Relaxed structures from a DFT study of Al on B's site at the coherent twin boundary on (111) in BN (F-43m)

They can include metastable forms and reference structures, such as a clean host or a free molecule. Learned potentials proposed many of the starting structures, and made any amorphous part.

A guest at one site (AlB191N192), relaxed in r2SCAN:
384
Lattice="7.6573 -4.4209 0 0 8.8419 0 0 0 33.382" pbc="T T T"
N 3.829 -2.211 1.533
N 6.381 -2.21 1.533
N 0.001 0 1.531
N 2.552 0 1.533
N 5.104 0 1.531
N 1.276 2.21 1.533
N 3.828 2.21 1.533
N 6.382 2.21 1.533
N 0 4.421 1.533
N 2.552 4.419 1.531
N 5.105 4.421 1.533
N 1.276 6.631 1.533
B 5.105 -2.948 2.053
B 1.276 -0.737 2.052
B 3.828 -0.737 2.052
B 6.378 -0.736 2.051
B 0 1.473 2.052
B 2.552 1.473 2.054
B 5.105 1.474 2.052
B 1.276 3.684 2.052
B 3.829 3.684 2.052
B 6.384 3.685 2.051
B 0 5.894 2.053
B 2.552 5.891 2.051
N 5.105 -2.948 3.616
N 1.277 -0.738 3.614
N 3.828 -0.738 3.614
N 6.376 -0.734 3.61
N 0 1.475 3.614
N 2.552 1.473 3.618
N 5.105 1.475 3.614
N 1.275 3.684 3.614
N 3.83 3.684 3.614
N 6.387 3.687 3.61
N 0 5.894 3.616
N 2.552 5.888 3.61
B 6.383 -3.682 4.135
B 5.102 -1.473 4.135
B 7.648 -1.469 4.127
B 1.276 0.736 4.137
B 3.829 0.736 4.137
B 6.379 0.739 4.135
B 2.552 2.947 4.137
B 5.114 2.952 4.127
B 1.275 5.154 4.135
B 3.829 5.154 4.135
B 0.003 7.369 4.135
B 2.552 7.357 4.127
N 6.384 -3.68 5.7
N 5.099 -1.474 5.7
N 7.637 -1.462 5.676
N 1.274 0.735 5.702
N 3.831 0.735 5.702
N 6.378 0.741 5.7
N 2.552 2.949 5.702
N 5.125 2.958 5.676
N 1.274 5.152 5.7
N 3.831 5.152 5.7
N 2.552 7.345 5.676
N 0.006 7.368 5.7
B 6.371 -2.205 6.219
B 0.002 0.001 6.224
B 2.552 -0.04 6.202
B 5.103 0.001 6.224
B 7.647 0.006 6.219
B 1.242 2.23 6.202
B 3.863 2.23 6.202
B 6.391 2.216 6.219
B 2.552 4.418 6.224
B 5.115 4.427 6.219
B 1.276 6.62 6.219
B 3.829 6.62 6.219
N 2.552 -0.171 7.732
N 1.128 2.296 7.732
N 3.977 2.296 7.732
N 6.351 -2.202 7.791
N 0.006 0.003 7.79
N 5.099 0.003 7.79
N 7.635 0.022 7.791
N 6.412 2.219 7.791
N 2.552 4.414 7.79
N 5.128 4.443 7.791
N 1.268 6.6 7.791
N 3.837 6.6 7.791
B 5.105 -2.948 8.317
B 7.616 -2.926 8.309
B 3.831 -0.784 8.308
B 6.369 -0.73 8.319
Al 2.552 1.473 8.335
B 5.146 1.495 8.309
B 1.237 3.709 8.308
B 3.868 3.709 8.309
B 6.393 3.691 8.319
B 0 5.894 8.317
B 2.552 5.881 8.319
B 1.274 8.058 8.309
N 5.105 -2.948 9.903
N 7.656 -2.943 9.903
N 3.826 -0.74 9.903
N 6.378 -0.735 9.9
N 5.106 1.477 9.903
N 1.272 3.683 9.903
N 3.833 3.683 9.903
N 6.384 3.686 9.9
N 0 5.894 9.903
N 2.552 5.891 9.9
N 1.279 8.102 9.903
N 2.552 1.473 10.089
B 6.378 -2.209 10.429
B 0.001 0 10.424
B 5.104 0 10.424
B 7.654 0.001 10.429
B 6.384 2.212 10.429
B 2.552 4.42 10.424
B 5.108 4.422 10.429
B 1.277 6.628 10.429
B 3.828 6.628 10.429
B 2.552 -0.013 10.477
B 1.266 2.216 10.477
B 3.839 2.216 10.477
N 6.379 -2.209 11.994
N 0.001 0.001 11.992
N 2.552 -0.019 12.025
N 5.103 0.001 11.992
N 7.654 0.001 11.994
N 1.261 2.219 12.025
N 3.844 2.219 12.025
N 6.383 2.212 11.994
N 2.552 4.419 11.992
N 5.108 4.422 11.994
N 1.277 6.628 11.994
N 3.828 6.628 11.994
B 6.382 -3.683 12.514
B 5.103 -1.474 12.514
B 7.65 -1.47 12.529
B 1.273 0.734 12.529
B 3.832 0.734 12.529
B 6.381 0.738 12.514
B 2.552 2.951 12.529
B 5.112 2.951 12.529
B 1.275 5.156 12.514
B 3.83 5.156 12.514
B 0.002 7.368 12.514
B 2.552 7.359 12.529
N 6.382 -3.683 14.079
N 5.104 -1.474 14.079
N 7.652 -1.471 14.087
N 1.275 0.736 14.087
N 3.83 0.736 14.087
N 6.38 0.737 14.079
N 2.552 2.949 14.087
N 5.11 2.95 14.087
N 1.276 5.156 14.079
N 3.829 5.156 14.079
N 0.001 7.368 14.079
N 2.552 7.362 14.087
B 5.105 -2.948 14.599
B 7.655 -2.947 14.604
B 3.829 -0.739 14.604
B 6.379 -0.736 14.603
B 2.552 1.473 14.605
B 5.107 1.474 14.604
B 1.274 3.685 14.604
B 3.831 3.685 14.604
B 6.384 3.685 14.603
B 0 5.894 14.599
B 2.552 5.891 14.603
B 1.276 8.103 14.604
N 5.105 -2.948 16.162
N 3.829 -0.738 16.165
N 6.379 -0.736 16.164
N -0.001 1.474 16.165
N 2.552 1.473 16.165
N 5.106 1.474 16.165
N 1.276 3.684 16.165
N 3.829 3.684 16.165
N 6.383 3.685 16.164
N 0 5.894 16.162
N 2.552 5.892 16.164
N 1.276 8.104 16.165
B 6.38 -2.21 16.684
B 0 0 16.685
B 2.552 -0.001 16.684
B 5.105 0 16.685
B 1.276 2.21 16.684
B 3.829 2.21 16.684
B 6.382 2.211 16.684
B -0.001 4.421 16.684
B 2.552 4.42 16.685
B 5.106 4.421 16.684
B 1.276 6.63 16.684
B 3.829 6.63 16.684
N 3.829 -2.211 18.245
N 6.381 -2.211 18.245
N 0 0 18.246
N 2.552 0 18.246
N 5.105 0 18.246
N 1.276 2.21 18.246
N 3.829 2.21 18.246
N 6.381 2.21 18.245
N 0 4.421 18.245
N 2.552 4.42 18.246
N 5.105 4.421 18.245
N 1.276 6.631 18.245
B 6.381 -3.684 18.765
B 2.552 -1.474 18.765
B 5.105 -1.474 18.765
B 1.276 0.737 18.766
B 3.829 0.737 18.766
B 6.381 0.737 18.765
B 0 2.947 18.765
B 2.552 2.947 18.766
B 5.105 2.947 18.765
B 1.276 5.157 18.765
B 3.829 5.157 18.765
B 0 7.368 18.765
N 6.381 -3.684 20.327
N 2.552 -1.474 20.327
N 5.105 -1.474 20.327
N 1.276 0.737 20.327
N 3.829 0.737 20.327
N 6.381 0.737 20.327
N 0 2.947 20.327
N 2.552 2.947 20.327
N 5.105 2.947 20.327
N 1.276 5.157 20.327
N 3.829 5.157 20.327
N 0 7.368 20.327
B 5.105 -2.948 20.847
B 1.276 -0.737 20.847
B 3.829 -0.737 20.847
B 6.381 -0.737 20.847
B 0 1.473 20.847
B 2.552 1.473 20.847
B 5.105 1.473 20.847
B 1.276 3.684 20.847
B 3.829 3.684 20.847
B 6.381 3.684 20.847
B 0 5.894 20.847
B 2.552 5.894 20.847
N 5.105 -2.948 22.408
N 1.276 -0.737 22.408
N 3.829 -0.737 22.408
N 6.381 -0.737 22.408
N 0 1.473 22.408
N 2.552 1.473 22.408
N 5.105 1.473 22.408
N 1.276 3.684 22.408
N 3.829 3.684 22.408
N 6.381 3.684 22.408
N 0 5.894 22.408
N 2.552 5.894 22.408
B 3.829 -2.211 22.928
B 6.381 -2.211 22.928
B 0 0 22.928
B 2.552 0 22.928
B 5.105 0 22.928
B 1.276 2.21 22.928
B 3.829 2.21 22.928
B 6.381 2.21 22.928
B 0 4.421 22.928
B 2.552 4.421 22.928
B 5.105 4.421 22.928
B 1.276 6.631 22.928
N 3.829 -2.211 24.489
N 6.381 -2.211 24.489
N 0 0 24.489
N 2.552 0 24.489
N 5.105 0 24.489
N 1.276 2.21 24.489
N 3.829 2.21 24.489
N 6.381 2.21 24.489
N 0 4.421 24.489
N 2.552 4.421 24.489
N 5.105 4.421 24.489
N 1.276 6.631 24.489
B 6.381 -3.684 25.013
B 2.552 -1.474 25.013
B 5.105 -1.474 25.013
B 1.276 0.737 25.013
B 3.829 0.737 25.013
B 6.381 0.737 25.013
B 0 2.947 25.013
B 2.552 2.947 25.013
B 5.105 2.947 25.013
B 1.276 5.157 25.013
B 3.829 5.157 25.013
B 0 7.368 25.013
N 6.381 -3.684 26.587
N 2.552 -1.474 26.587
N 5.105 -1.474 26.587
N 1.276 0.737 26.587
N 3.829 0.737 26.587
N 6.381 0.737 26.587
N 0 2.947 26.587
N 2.552 2.947 26.587
N 5.105 2.947 26.587
N 1.276 5.157 26.587
N 3.829 5.157 26.587
N 0 7.368 26.587
B 3.829 -2.211 27.11
B 6.381 -2.211 27.11
B 0 0 27.11
B 2.552 0 27.11
B 5.105 0 27.11
B 1.276 2.21 27.11
B 3.829 2.21 27.11
B 6.381 2.21 27.11
B 0 4.421 27.11
B 2.552 4.421 27.11
B 5.105 4.421 27.11
B 1.276 6.631 27.11
N 3.829 -2.211 28.67
N 6.381 -2.211 28.67
N 0 0 28.67
N 2.552 0 28.67
N 5.105 0 28.67
N 1.276 2.21 28.67
N 3.829 2.21 28.67
N 6.381 2.21 28.67
N 0 4.421 28.67
N 2.552 4.421 28.67
N 5.105 4.421 28.67
N 1.276 6.631 28.67
B 5.105 -2.948 29.19
B 1.276 -0.737 29.19
B 3.829 -0.737 29.19
B 6.381 -0.737 29.19
B 0 1.473 29.19
B 2.552 1.473 29.19
B 5.105 1.473 29.19
B 1.276 3.684 29.19
B 3.829 3.684 29.19
B 6.381 3.684 29.19
B 0 5.894 29.19
B 2.552 5.894 29.19
N 5.105 -2.948 30.752
N 1.276 -0.737 30.752
N 3.829 -0.737 30.752
N 6.381 -0.737 30.752
N 0 1.473 30.752
N 2.552 1.473 30.751
N 5.105 1.473 30.752
N 1.276 3.684 30.752
N 3.829 3.684 30.752
N 6.381 3.684 30.752
N 0 5.894 30.752
N 2.552 5.894 30.752
B 6.381 -3.684 31.271
B 2.552 -1.474 31.272
B 5.105 -1.474 31.271
B 1.276 0.737 31.271
B 3.829 0.737 31.271
B 6.381 0.737 31.271
B 0 2.947 31.272
B 2.552 2.947 31.271
B 5.105 2.947 31.272
B 1.276 5.157 31.271
B 3.829 5.157 31.271
B 0 7.368 31.271
N 6.381 -3.684 32.833
N 2.552 -1.474 32.833
N 5.105 -1.474 32.833
N 1.276 0.737 32.833
N 3.828 0.737 32.833
N 6.381 0.737 32.833
N 0 2.947 32.833
N 2.552 2.947 32.833
N 5.105 2.947 32.833
N 1.276 5.157 32.833
N 3.829 5.157 32.833
N 0 7.368 32.833
B 3.829 -2.211 33.353
B 6.381 -2.211 33.353
B 0.001 0 33.352
B 2.552 0 33.353
B 5.104 0 33.352
B 1.276 2.21 33.353
B 3.829 2.21 33.353
B 6.381 2.21 33.353
B 0 4.421 33.353
B 2.552 4.42 33.352
B 5.105 4.421 33.353
B 1.276 6.631 33.353

A guest at one site (AlB191N192), relaxed in r2SCAN:
384
Lattice="7.6573 -4.4209 0 0 8.8419 0 0 0 33.382" pbc="T T T"
N 3.829 -2.211 1.537
N 6.381 -2.211 1.537
N 0 0 1.537
N 2.552 0 1.537
N 5.105 0 1.536
N 1.276 2.21 1.537
N 3.828 2.21 1.537
N 6.381 2.211 1.537
N 0 4.421 1.537
N 2.552 4.421 1.536
N 5.105 4.421 1.537
N 1.276 6.632 1.537
B 5.105 -2.948 2.057
B 1.276 -0.737 2.057
B 3.828 -0.737 2.056
B 6.381 -0.737 2.056
B 0 1.473 2.057
B 2.552 1.473 2.057
B 5.105 1.474 2.056
B 1.276 3.684 2.056
B 3.829 3.684 2.056
B 6.381 3.684 2.057
B 0 5.895 2.057
B 2.552 5.895 2.056
N 5.105 -2.948 3.619
N 1.276 -0.737 3.62
N 3.828 -0.737 3.617
N 6.381 -0.737 3.617
N 0 1.473 3.62
N 2.552 1.473 3.619
N 5.105 1.474 3.617
N 1.276 3.684 3.617
N 3.829 3.684 3.617
N 6.381 3.684 3.62
N 0 5.895 3.619
N 2.552 5.895 3.617
B 6.382 -3.685 4.141
B 2.553 -1.474 4.138
B 5.104 -1.473 4.137
B 1.275 0.736 4.141
B 3.829 0.737 4.137
B 6.381 0.736 4.137
B 0 2.948 4.138
B 2.553 2.948 4.137
B 5.105 2.947 4.138
B 1.276 5.157 4.137
B 3.828 5.158 4.137
B 0 7.369 4.141
N 6.381 -3.684 5.706
N 2.553 -1.474 5.699
N 5.103 -1.473 5.697
N 1.276 0.737 5.706
N 3.831 0.738 5.697
N 6.381 0.734 5.697
N 0 2.948 5.699
N 2.554 2.948 5.697
N 5.104 2.947 5.699
N 1.276 5.155 5.697
N 3.827 5.159 5.697
N 0 7.368 5.706
B 3.828 -2.21 6.22
B 6.377 -2.207 6.218
B 0 0 6.234
B 2.558 0.001 6.218
B 5.105 0 6.218
B 1.28 2.214 6.218
B 3.829 2.211 6.22
B 6.38 2.205 6.218
B 0 4.42 6.22
B 2.552 4.421 6.218
B 5.1 4.422 6.218
B 1.278 6.626 6.218
N 3.83 -2.212 7.786
N 6.374 -2.2 7.773
N 0 0 7.813
N 2.566 0.001 7.773
N 5.105 0 7.781
N 1.284 2.221 7.773
N 3.827 2.209 7.786
N 6.375 2.198 7.773
N 0 4.423 7.786
N 2.552 4.421 7.781
N 5.092 4.422 7.773
N 1.282 6.619 7.773
B 5.105 -2.948 8.308
B 1.319 -0.762 8.295
B 3.84 -0.739 8.311
B 6.377 -0.726 8.311
B 0 1.523 8.295
B 2.552 1.473 8.308
B 5.098 1.465 8.311
B 1.28 3.695 8.311
B 3.818 3.682 8.311
B 6.338 3.659 8.295
B 0 5.895 8.308
B 2.56 5.886 8.311
N 1.438 -0.83 9.83
N 0 1.66 9.83
N 6.219 3.591 9.83
N 5.111 -2.951 9.888
N 3.862 -0.744 9.894
N 6.37 -0.704 9.894
N 5.082 1.448 9.894
N 2.546 1.47 9.888
N 1.287 3.717 9.894
N 3.795 3.677 9.894
N 0 5.902 9.888
N 2.575 5.868 9.894
B 3.84 -2.217 10.418
B 6.375 -2.163 10.41
Al 0 0 10.39
B 2.597 -0.019 10.41
B 5.105 0 10.421
B 3.817 2.204 10.418
B 6.343 2.181 10.41
B 1.282 2.258 10.41
B 0 4.434 10.418
B 2.552 4.421 10.421
B 5.061 4.402 10.41
B 1.314 6.602 10.41
N 3.832 -2.213 11.986
N 6.383 -2.207 11.988
N 2.555 -0.003 11.988
N 5.105 0 11.991
N 1.275 2.214 11.988
N 3.825 2.208 11.986
N 6.377 2.21 11.988
N 0 4.425 11.986
N 2.552 4.421 11.991
N 5.102 4.418 11.988
N 1.28 6.631 11.988
N 0 0 12.154
B 2.555 -1.475 12.51
B 5.105 -1.473 12.512
B 3.829 0.736 12.512
B 6.38 0.737 12.512
B 2.552 2.948 12.512
B 5.102 2.946 12.51
B 0 2.951 12.51
B 1.277 5.157 12.512
B 3.828 5.157 12.512
B 6.374 -3.68 12.552
B 1.283 0.741 12.552
B 0 7.36 12.552
N 6.367 -3.676 14.103
N 2.553 -1.474 14.077
N 5.103 -1.473 14.078
N 1.291 0.745 14.103
N 3.83 0.738 14.078
N 6.381 0.735 14.078
N 0 2.948 14.077
N 2.554 2.948 14.078
N 5.104 2.947 14.077
N 1.276 5.156 14.078
N 3.827 5.159 14.078
N 0 7.352 14.103
B 5.099 -2.944 14.61
B 1.28 -0.739 14.609
B 3.829 -0.736 14.598
B 6.38 -0.737 14.598
B 0 1.477 14.609
B 2.558 1.477 14.61
B 5.106 1.473 14.598
B 1.277 3.684 14.598
B 3.828 3.685 14.598
B 6.378 3.682 14.609
B 0 5.888 14.61
B 2.552 5.894 14.598
N 5.1 -2.945 16.17
N 1.278 -0.738 16.168
N 3.828 -0.736 16.163
N 6.381 -0.738 16.163
N 0 1.475 16.168
N 2.557 1.476 16.17
N 5.106 1.474 16.163
N 1.277 3.683 16.163
N 3.829 3.685 16.163
N 6.38 3.683 16.168
N 0 5.889 16.17
N 2.552 5.895 16.163
B 3.827 -2.209 16.686
B 6.38 -2.21 16.687
B 0 0 16.687
B 2.554 0.001 16.687
B 5.105 0 16.683
B 1.278 2.211 16.687
B 3.831 2.212 16.686
B 6.381 2.209 16.687
B 0 4.419 16.686
B 2.552 4.421 16.683
B 5.103 4.422 16.687
B 1.276 6.629 16.687
N 3.827 -2.21 18.248
N 6.381 -2.21 18.248
N 0 0 18.248
N 2.553 0 18.248
N 5.105 0 18.246
N 1.277 2.211 18.248
N 3.83 2.211 18.248
N 6.381 2.21 18.248
N 0 4.419 18.248
N 2.552 4.421 18.246
N 5.104 4.421 18.248
N 1.276 6.631 18.248
B 6.381 -3.684 18.768
B 2.552 -1.474 18.768
B 5.104 -1.473 18.767
B 1.277 0.737 18.768
B 3.829 0.737 18.767
B 6.381 0.736 18.767
B 0 2.947 18.768
B 2.553 2.948 18.767
B 5.105 2.947 18.768
B 1.276 5.157 18.767
B 3.828 5.158 18.767
B 0 7.368 18.768
N 6.381 -3.684 20.329
N 2.552 -1.474 20.33
N 5.105 -1.474 20.329
N 1.276 0.737 20.329
N 3.829 0.737 20.329
N 6.381 0.736 20.329
N 0 2.947 20.33
N 2.553 2.947 20.329
N 5.105 2.947 20.33
N 1.276 5.157 20.329
N 3.828 5.158 20.329
N 0 7.368 20.329
B 5.105 -2.947 20.849
B 1.276 -0.737 20.849
B 3.829 -0.737 20.849
B 6.381 -0.737 20.849
B 0 1.474 20.849
B 2.553 1.474 20.849
B 5.105 1.474 20.849
B 1.276 3.684 20.849
B 3.829 3.684 20.849
B 6.381 3.684 20.849
B 0 5.894 20.849
B 2.552 5.894 20.849
N 5.105 -2.947 22.411
N 1.276 -0.737 22.411
N 3.829 -0.737 22.411
N 6.381 -0.737 22.411
N 0 1.473 22.411
N 2.552 1.474 22.411
N 5.105 1.474 22.411
N 1.276 3.684 22.411
N 3.829 3.684 22.411
N 6.381 3.684 22.411
N 0 5.894 22.411
N 2.552 5.894 22.411
B 3.829 -2.211 22.931
B 6.381 -2.211 22.931
B 0 0 22.931
B 2.552 0 22.931
B 5.105 0 22.931
B 1.276 2.21 22.931
B 3.829 2.21 22.931
B 6.381 2.21 22.931
B 0 4.421 22.931
B 2.552 4.421 22.931
B 5.105 4.421 22.931
B 1.276 6.631 22.931
N 3.829 -2.211 24.492
N 6.381 -2.211 24.492
N 0 0 24.492
N 2.552 0 24.492
N 5.105 0 24.492
N 1.276 2.21 24.492
N 3.829 2.21 24.492
N 6.381 2.21 24.492
N 0 4.421 24.492
N 2.552 4.421 24.492
N 5.105 4.421 24.492
N 1.276 6.631 24.492
B 6.381 -3.684 25.016
B 2.552 -1.474 25.016
B 5.105 -1.474 25.016
B 1.276 0.737 25.016
B 3.829 0.737 25.016
B 6.381 0.737 25.016
B 0 2.947 25.016
B 2.552 2.947 25.016
B 5.105 2.947 25.016
B 1.276 5.158 25.016
B 3.829 5.158 25.016
B 0 7.368 25.016
N 6.381 -3.684 26.59
N 2.552 -1.474 26.59
N 5.105 -1.474 26.59
N 1.276 0.737 26.59
N 3.829 0.737 26.59
N 6.381 0.737 26.59
N 0 2.947 26.59
N 2.552 2.947 26.59
N 5.105 2.947 26.59
N 1.276 5.158 26.59
N 3.829 5.158 26.59
N 0 7.368 26.59
B 3.829 -2.211 27.113
B 6.381 -2.211 27.113
B 0 0 27.113
B 2.552 0 27.113
B 5.105 0 27.113
B 1.276 2.21 27.113
B 3.829 2.21 27.113
B 6.381 2.21 27.113
B 0 4.421 27.113
B 2.552 4.421 27.113
B 5.105 4.421 27.113
B 1.276 6.631 27.113
N 3.829 -2.211 28.674
N 6.381 -2.211 28.674
N 0 0 28.674
N 2.552 0 28.674
N 5.105 0 28.674
N 1.276 2.21 28.674
N 3.829 2.21 28.674
N 6.381 2.21 28.674
N 0 4.421 28.674
N 2.552 4.421 28.674
N 5.105 4.421 28.674
N 1.276 6.631 28.674
B 5.105 -2.947 29.194
B 1.276 -0.737 29.194
B 3.829 -0.737 29.194
B 6.381 -0.737 29.194
B 0 1.474 29.194
B 2.552 1.474 29.194
B 5.105 1.474 29.194
B 1.276 3.684 29.194
B 3.829 3.684 29.194
B 6.381 3.684 29.194
B 0 5.895 29.194
B 2.552 5.894 29.194
N 5.105 -2.947 30.756
N 1.276 -0.737 30.756
N 3.829 -0.737 30.756
N 6.381 -0.737 30.756
N 0 1.474 30.756
N 2.552 1.474 30.756
N 5.105 1.474 30.756
N 1.276 3.684 30.756
N 3.829 3.684 30.756
N 6.381 3.684 30.756
N 0 5.895 30.756
N 2.552 5.895 30.756
B 6.381 -3.684 31.276
B 2.552 -1.474 31.276
B 5.105 -1.474 31.276
B 1.276 0.737 31.276
B 3.829 0.737 31.276
B 6.381 0.737 31.276
B 0 2.947 31.276
B 2.552 2.947 31.276
B 5.105 2.947 31.276
B 1.276 5.158 31.276
B 3.829 5.158 31.276
B 0 7.368 31.276
N 6.381 -3.684 32.837
N 2.552 -1.474 32.837
N 5.105 -1.474 32.837
N 1.276 0.737 32.837
N 3.828 0.737 32.837
N 6.381 0.737 32.837
N 0 2.947 32.837
N 2.552 2.947 32.837
N 5.105 2.947 32.837
N 1.276 5.158 32.837
N 3.829 5.158 32.837
N 0 7.368 32.837
B 3.829 -2.211 33.357
B 6.381 -2.211 33.357
B 0 0 33.357
B 2.552 0 33.357
B 5.105 0 33.357
B 1.276 2.21 33.357
B 3.828 2.21 33.357
B 6.381 2.211 33.357
B 0 4.421 33.357
B 2.552 4.421 33.357
B 5.105 4.421 33.357
B 1.276 6.631 33.357
